Relaxed structures: F-43m SiGe(110) on P63/mmc MoS2(0001)

4 cells of SiGe(110) on 10 of MoS2(0001), with [001] along [1-100]; the film is strained by +1.5% and −0.6% in the plane and +0.0% along its normal. The learned potential PET-MAD placed the film on the substrate, for up to three pairs of terminations. DFT then relaxed up to 6 Å on each side of the interface, with the rest of the substrate held and the rest of the film rigid, and the same atoms of each slab alone.

The strained slab of F-43m SiGe(110) alone (Ge48H8Si48), relaxed in r2SCAN+rVV10:
104
Lattice="0 5.4989 0 -15.8738 0 0 0 0 38.4" pbc="T T F"
Ge -14.684 2.577 7.713
Ge -10.716 2.576 7.712
Ge -6.748 2.577 7.713
Ge -2.779 2.576 7.713
Si -12.7 3.714 8.479
Si -8.732 3.714 8.479
Si -4.763 3.714 8.479
Si -0.795 3.714 8.479
Ge -12.698 0.065 9.946
Ge -8.73 0.065 9.946
Ge -4.762 0.065 9.946
Ge -0.793 0.065 9.946
Si -14.682 1.433 9.877
Si -10.714 1.433 9.877
Si -6.746 1.433 9.877
Si -2.777 1.433 9.877
Ge -14.684 2.763 11.886
Ge -10.715 2.762 11.886
Ge -6.747 2.762 11.886
Ge -2.779 2.763 11.886
Si -12.7 4.136 11.903
Si -8.731 4.136 11.903
Si -4.763 4.136 11.903
Si -0.794 4.136 11.903
Ge -12.701 0.029 13.859
Ge -8.732 0.029 13.859
Ge -4.764 0.029 13.859
Ge -0.795 0.029 13.859
Si -14.685 1.393 13.859
Si -10.716 1.393 13.859
Si -6.748 1.393 13.859
Si -2.78 1.393 13.859
Ge -14.685 2.778 15.814
Ge -10.716 2.778 15.814
Ge -6.748 2.778 15.814
Ge -2.78 2.778 15.814
Si -12.701 4.142 15.814
Si -8.732 4.142 15.814
Si -4.764 4.142 15.814
Si -0.795 4.142 15.814
Ge -12.701 0.029 17.77
Ge -8.732 0.029 17.77
Ge -4.764 0.029 17.77
Ge -0.795 0.029 17.77
Si -14.685 1.393 17.77
Si -10.716 1.393 17.77
Si -6.748 1.393 17.77
Si -2.78 1.393 17.77
Ge -14.685 2.778 19.725
Ge -10.716 2.778 19.725
Ge -6.748 2.778 19.725
Ge -2.78 2.778 19.725
Si -12.701 4.142 19.725
Si -8.732 4.142 19.725
Si -4.764 4.142 19.725
Si -0.795 4.142 19.725
Ge -12.701 0.029 21.68
Ge -8.732 0.029 21.68
Ge -4.764 0.029 21.68
Ge -0.795 0.029 21.68
Si -14.685 1.393 21.68
Si -10.716 1.393 21.68
Si -6.748 1.393 21.68
Si -2.78 1.393 21.68
Ge -14.685 2.778 23.635
Ge -10.716 2.778 23.635
Ge -6.748 2.778 23.635
Ge -2.78 2.778 23.635
Si -12.701 4.142 23.635
Si -8.732 4.142 23.635
Si -4.764 4.142 23.635
Si -0.795 4.142 23.635
Ge -12.697 0.028 25.587
Ge -8.728 0.028 25.587
Ge -4.76 0.028 25.587
Ge -0.791 0.028 25.587
Si -14.682 1.391 25.59
Si -10.714 1.391 25.59
Si -6.745 1.391 25.59
Si -2.777 1.391 25.59
Ge -14.677 2.777 27.54
Ge -10.709 2.777 27.54
Ge -6.74 2.777 27.54
Ge -2.772 2.777 27.54
Si -12.695 4.136 27.541
Si -8.726 4.136 27.541
Si -4.758 4.136 27.541
Si -0.789 4.136 27.541
Ge -12.692 0.047 29.459
Ge -8.724 0.047 29.459
Ge -4.755 0.047 29.459
Ge -0.787 0.047 29.459
Si -14.677 1.376 29.474
Si -10.709 1.376 29.474
Si -6.74 1.376 29.474
Si -2.772 1.376 29.474
H -14.671 2.256 30.681
H -10.703 2.256 30.681
H -6.734 2.256 30.681
H -2.766 2.256 30.681
H -12.694 4.652 30.711
H -8.725 4.652 30.711
H -4.757 4.652 30.711
H -0.788 4.652 30.711
